Relaxed point defects in BeZnS2 (Pna21)

Each is one defect in a periodic cell, named by the atoms that it adds and removes. Nearby atoms may have rearranged, and its site needn't be the most stable one. Unless it was free, the lattice is the bulk crystal's, which may come from another functional.

One Zn vacancy (Be16S32Zn15, net moment 1.7 μB), relaxed in r2SCAN:
63
Lattice="-6.2391 -7.2514 5.9503 0 -14.5028 11.9006 0 0 11.9006" pbc="T T T"
Be -0.489 -0.905 2.969
S -0.427 -0.8 5.096
S -3.722 -6.262 5.312
S -0.617 -4.648 5.297
Be -2.643 -4.548 5.945
S -2.705 -4.423 8.07
S -5.622 -9.855 8.282
S -2.498 -8.269 8.28
Be -3.592 -9.965 8.919
Be -0.456 -8.189 8.903
Zn -3.667 -6.361 8.929
Zn -0.549 -4.526 8.932
Be -0.486 -0.909 8.927
S -3.532 -10.078 11.048
S -0.413 -8.042 11.045
S -0.439 -0.8 11.053
S -0.604 -11.895 11.24
S -3.721 -13.472 11.256
S -3.742 -6.241 11.257
S -0.641 -4.626 11.257
Be -5.739 -13.612 11.898
Be -2.62 -11.782 11.899
Zn -5.686 -9.982 11.91
Zn -2.564 -8.143 11.912
Be -2.698 -4.517 11.9
S -5.818 -13.7 14.021
S -2.687 -11.668 14.023
S -2.713 -4.417 14.021
S -5.62 -17.094 14.204
S -2.507 -15.519 14.229
S -5.62 -9.859 14.232
S -2.495 -8.266 14.239
Be -3.644 -17.212 14.851
Zn -3.663 -13.6 14.877
Zn -0.537 -11.764 14.935
Be -3.593 -9.968 14.876
Be -0.466 -8.152 14.901
Zn -3.668 -6.353 14.886
Zn -0.558 -4.52 14.871
S -3.539 -17.343 16.994
S -3.531 -10.086 16.998
S -0.374 -8.032 16.987
S -3.743 -13.482 17.203
S -0.617 -11.935 17.211
Be -5.769 -13.585 17.85
Be -5.759 -20.848 17.85
Zn -5.693 -17.23 17.857
Zn -2.586 -15.405 17.852
Be -2.607 -11.786 17.852
Zn -5.687 -9.974 17.856
Zn -2.494 -8.185 17.855
S -5.825 -20.952 19.973
S -5.818 -13.701 19.968
S -2.697 -11.671 19.974
S -5.627 -17.111 20.177
S -2.509 -15.521 20.179
Be -3.608 -17.222 20.835
Zn -3.66 -13.595 20.833
Zn -0.513 -11.722 20.792
S -3.565 -17.323 22.924
Be -5.761 -20.83 23.814
Zn -2.622 -15.424 23.808
S -5.824 -20.961 25.933
